Relaxed structures: Pnma YScO3(100) on Fm-3m CeO2(110)

1 cell of YScO3(100) on 2 of CeO2(110), with [001] along [001]; the film is strained by +0.1% and −2.8% in the plane and +1.1% along its normal. The learned potential PET-MAD placed the film on the substrate, for up to three pairs of terminations. DFT then relaxed up to 6 Å on each side of the interface, with the rest of the substrate held and the rest of the film rigid, and the same atoms of each slab alone.

The interface (20 Ce, 82 O, 14 Sc and 14 Y atoms), relaxed in r2SCAN+rVV10:
130
Lattice="0 5.4222 0 -7.6681 0 0 0 0 51.84" pbc="T T F"
O -3.834 1.415 6.746
O 0 1.415 6.746
O -3.843 3.987 6.751
O -0.008 3.987 6.751
Ce -5.75 2.706 6.875
Ce -1.916 2.706 6.875
Ce -3.833 5.419 8.51
Ce 0.001 5.419 8.51
O -5.748 1.36 8.621
O -1.915 1.36 8.621
O -5.751 4.057 8.622
O -1.917 4.057 8.622
O -3.833 1.354 10.538
O 0.001 1.354 10.538
O -3.835 4.06 10.537
O -0.001 4.06 10.537
Ce -5.751 2.711 10.582
Ce -1.917 2.711 10.582
Ce -3.834 0 12.446
Ce 0 0 12.446
O -5.751 1.355 12.446
O -1.917 1.355 12.446
O -5.751 4.067 12.446
O -1.917 4.067 12.446
O -3.834 1.355 14.363
O 0 1.355 14.363
Ce -5.751 2.711 14.363
Ce -1.917 2.711 14.363
O -3.834 4.067 14.363
O 0 4.067 14.363
Ce -3.834 0 16.28
Ce 0 0 16.28
O -5.751 1.355 16.28
O -1.917 1.355 16.28
O -5.751 4.067 16.28
O -1.917 4.067 16.28
O -3.834 1.355 18.197
O 0 1.355 18.197
Ce -5.751 2.711 18.197
Ce -1.917 2.711 18.197
O -3.834 4.067 18.197
O 0 4.067 18.197
O -1.917 1.371 20.085
O -5.751 4.063 20.074
O -1.917 4.08 20.114
Ce -7.665 5.414 20.098
Ce -3.837 5.414 20.098
O -5.751 1.339 20.17
Ce -1.917 2.754 22.028
O -7.64 4.031 21.966
O -3.862 4.031 21.966
O -3.714 1.325 22.106
O -0.12 1.325 22.105
Ce -5.751 2.66 22.106
O -1.918 4.032 23.819
O -5.751 1.17 23.871
O -5.75 3.991 23.858
Ce -7.617 5.327 23.854
Ce -3.885 5.326 23.854
O -1.914 1.107 24.697
O -7.442 5.046 26.15
O -4.058 5.046 26.151
Y -1.915 0.401 26.749
O -5.749 2.482 26.736
Sc -7.575 3.227 27.079
Sc -3.923 3.228 27.078
O -1.915 3.665 27.279
Y -5.751 0.448 27.375
O -3.359 1.511 28.156
O -0.469 1.51 28.156
O -7.184 4.151 28.824
O -4.313 4.151 28.825
Y -1.915 3.025 29.496
O -5.748 1.133 29.583
Sc -7.664 0.446 29.909
Sc -3.833 0.446 29.905
O -1.914 5.148 30.194
Y -5.749 3.227 30.303
O -3.334 2.116 31.018
O -0.499 2.118 31.017
O -7.161 4.83 31.683
O -4.321 4.83 31.686
Y -1.923 0.51 32.401
O -5.752 2.427 32.45
Sc -3.833 3.134 32.787
Sc 0.001 3.136 32.787
O -1.915 3.841 33.123
Y -5.742 0.339 33.168
O -3.344 1.436 33.884
O -0.503 1.44 33.888
O -7.178 4.149 34.576
O -4.338 4.149 34.573
O -5.747 1.128 35.338
Y -1.908 3.047 35.293
Sc -7.666 0.423 35.673
Sc -3.831 0.422 35.672
O -1.917 5.137 36.009
Y -5.758 3.221 36.057
O -3.324 2.116 36.779
O -0.486 2.12 36.773
O -7.161 4.83 37.458
O -4.321 4.83 37.462
Y -1.923 0.51 38.177
O -5.752 2.427 38.226
Sc -3.833 3.134 38.562
Sc 0.001 3.136 38.562
Y -5.742 0.339 38.944
O -1.915 3.841 38.899
O -3.344 1.436 39.66
O -0.503 1.44 39.664
O -7.162 4.161 40.311
O -4.337 4.161 40.311
Y -1.916 3.036 41.038
O -5.752 1.11 41.183
Sc -3.816 0.388 41.449
Sc -0.018 0.389 41.444
Y -5.752 3.267 41.84
O -1.917 5.109 41.814
O -3.352 2.122 42.495
O -0.48 2.122 42.497
O -7.166 4.726 43.161
O -4.337 4.723 43.159
Y -1.915 0.351 44.081
O -5.751 2.631 44.108
Sc -3.713 2.963 44.263
Sc -0.119 2.965 44.263
Y -5.75 0.506 44.472
O -1.916 3.739 44.742
O -3.686 1.161 45.137
O -0.142 1.161 45.136

The strained slab of Pnma YScO3(100) alone (42 O, 14 Sc and 14 Y atoms), relaxed in r2SCAN+rVV10:
70
Lattice="0 5.4222 0 -7.6681 0 0 0 0 32" pbc="T T F"
O -7.518 5.098 6.538
O -3.982 5.098 6.54
O -5.749 2.521 6.93
Y -1.915 0.333 7.189
Sc -7.544 3.297 7.409
Sc -3.955 3.297 7.41
O -1.915 3.621 7.548
Y -5.751 0.49 7.598
O -3.333 1.54 8.504
O -0.496 1.54 8.503
O -7.189 4.143 9.178
O -4.309 4.141 9.18
Y -1.915 3.004 9.827
O -5.749 1.158 9.86
Sc -7.648 0.456 10.226
Sc -3.849 0.455 10.223
O -1.914 5.157 10.477
Y -5.751 3.231 10.642
O -3.331 2.108 11.357
O -0.501 2.11 11.356
O -7.161 4.831 12.009
O -4.321 4.831 12.013
Y -1.923 0.511 12.728
O -5.753 2.428 12.777
Sc -3.833 3.135 13.113
Sc 0 3.137 13.113
O -1.915 3.841 13.45
Y -5.742 0.339 13.495
O -3.345 1.437 14.21
O -0.504 1.441 14.214
O -7.179 4.149 14.902
O -4.338 4.149 14.899
Y -1.909 3.047 15.619
O -5.748 1.129 15.664
Sc -7.667 0.423 16
Sc -3.831 0.422 15.999
O -1.918 5.138 16.336
Y -5.758 3.222 16.384
O -3.324 2.116 17.106
O -0.487 2.121 17.1
O -7.161 4.831 17.785
O -4.321 4.831 17.788
Y -1.923 0.511 18.504
O -5.753 2.428 18.553
Sc -3.833 3.135 18.889
Sc 0 3.137 18.889
O -1.915 3.841 19.225
Y -5.742 0.339 19.27
O -3.345 1.437 19.986
O -0.504 1.441 19.99
O -7.162 4.162 20.637
O -4.337 4.161 20.637
Y -1.916 3.036 21.365
O -5.752 1.111 21.509
Sc -3.816 0.389 21.775
Sc -0.019 0.39 21.771
O -1.917 5.109 22.141
Y -5.752 3.268 22.167
O -3.353 2.123 22.822
O -0.48 2.123 22.823
O -7.166 4.726 23.488
O -4.337 4.724 23.486
Y -1.916 0.352 24.407
O -5.751 2.632 24.435
Sc -3.714 2.964 24.589
Sc -0.119 2.966 24.589
Y -5.751 0.507 24.798
O -1.917 3.739 25.069
O -3.687 1.161 25.463
O -0.142 1.161 25.463
